Relaxed structures: InAs/In0.25Al0.75As0.3125Sb0.6875 on In0.75Al0.25As(001)

Each layer is strained to the substrate's lattice, and an alloy is one quasirandom cell.

Bulk In0.25Al0.75As0.3125Sb0.6875, strained in its (001) plane (12 Al, 5 As, 4 In and 11 Sb atoms), relaxed in r2SCAN+rVV10:
32
Lattice="8.4584 0 0 0 8.4584 0 0 0 12.4294" pbc="T T T"
Al 4.168 4.243 0.553
Al 0.066 4.369 0.623
Al 4.258 8.437 0.657
In 8.409 8.359 0.761
Sb 6.332 4.245 2.075
As 6.207 8.439 2.148
Sb 2.134 4.258 2.265
Sb 2.218 8.443 2.35
In 6.327 2.028 3.781
In 6.304 6.423 3.809
Al 2.123 2.138 3.866
Al 2.133 6.33 3.88
Sb 0.067 2.075 5.515
Sb 4.157 2.085 5.535
Sb 0.075 6.379 5.498
Sb 4.138 6.372 5.522
Al 0.034 4.236 7.042
Al 4.21 4.249 7.025
Al 4.098 8.432 7.147
Al 0.153 8.445 7.162
Sb 6.33 4.344 8.548
Sb 6.342 8.353 8.557
Sb 2.147 4.232 8.654
As 2.143 8.429 8.678
Al 2.235 2 10.106
In 6.229 2.124 10.17
Al 2.14 6.43 10.178
Al 6.329 6.344 10.262
As 0.027 6.307 11.535
Sb 0.108 2.17 11.628
As 4.209 6.375 11.627
As 4.109 2.074 11.714

A superlattice of the two layers (17 Al, 30 As, 31 In and 18 Sb atoms), relaxed in r2SCAN:
96
Lattice="8.4584 0 0 0 8.4584 0 0 0 37.2528" pbc="T T T"
In 0.011 0.007 0.818
In 8.441 4.224 0.791
In 4.206 0.032 0.853
In 4.232 4.204 0.876
As 2.098 0.01 2.396
As 6.348 0.013 2.358
As 2.085 4.222 2.369
As 6.361 4.221 2.38
In 2.099 2.124 3.934
In 6.35 2.11 3.927
In 2.105 6.337 3.917
In 6.344 6.353 3.906
As 4.227 2.118 5.459
As 8.451 2.116 5.479
As 4.228 6.343 5.45
As 8.451 6.345 5.46
In 4.23 4.232 7.004
In 8.454 4.236 7.01
In 4.228 8.457 6.998
In 8.455 8.455 7.006
As 2.114 4.232 8.547
As 2.113 8.457 8.541
As 6.342 8.457 8.544
As 6.342 4.232 8.551
In 2.11 2.112 10.085
In 6.35 2.113 10.088
In 2.112 6.348 10.088
In 6.348 6.346 10.091
As 0.002 2.115 11.639
As 4.23 2.105 11.616
As 0.002 6.344 11.638
As 4.229 6.353 11.622
In 4.225 4.228 13.139
In 4.24 0.002 13.173
In 0.01 4.231 13.186
In 8.456 8.457 13.184
As 2.124 0 14.713
As 2.142 4.229 14.711
As 6.323 4.231 14.689
As 6.343 8.457 14.733
In 6.325 2.135 16.248
In 2.145 2.111 16.252
In 2.149 6.346 16.253
In 6.322 6.323 16.255
As 0.005 2.195 17.752
As 0.008 6.265 17.76
As 4.237 2.099 17.853
As 4.235 6.358 17.865
Al 0.027 4.224 19.118
Al 4.294 0.005 19.209
In 8.415 0.005 19.218
Al 4.222 4.223 19.152
As 6.249 0.004 20.668
Sb 2.112 4.209 20.748
Sb 6.365 4.22 20.658
Sb 2.21 0.018 20.831
In 6.331 2.012 22.334
Al 2.108 6.324 22.313
In 6.342 6.441 22.311
Al 2.127 2.134 22.387
Sb 0.08 2.07 24.031
Sb 4.152 2.082 24.048
Sb 0.1 6.381 23.99
Sb 4.124 6.375 23.956
Al 0.038 4.241 25.526
Al 4.207 4.27 25.488
Al 0.162 8.438 25.648
Al 4.092 8.412 25.613
Sb 6.326 4.349 27.009
Sb 6.339 8.346 27.014
Sb 2.151 4.237 27.119
As 2.148 8.424 27.14
Al 2.234 1.996 28.549
In 6.226 2.121 28.619
Al 2.138 6.434 28.626
Al 6.326 6.346 28.715
As 0.029 6.317 29.969
As 4.098 2.07 30.15
Sb 0.112 2.164 30.07
As 4.2 6.38 30.057
Al 4.145 4.248 31.389
Al 0.082 4.378 31.467
Al 4.246 8.432 31.512
In 8.416 8.353 31.636
Sb 6.323 4.25 32.855
As 6.194 8.43 32.987
Sb 2.137 4.281 33.123
Sb 2.227 8.426 33.228
In 6.311 2.058 34.558
In 6.266 6.39 34.612
Al 2.12 2.147 34.698
Al 2.147 6.326 34.787
Sb 0.033 2.102 36.267
Sb 4.172 2.13 36.313
Sb 0.015 6.359 36.288
Sb 4.175 6.336 36.404
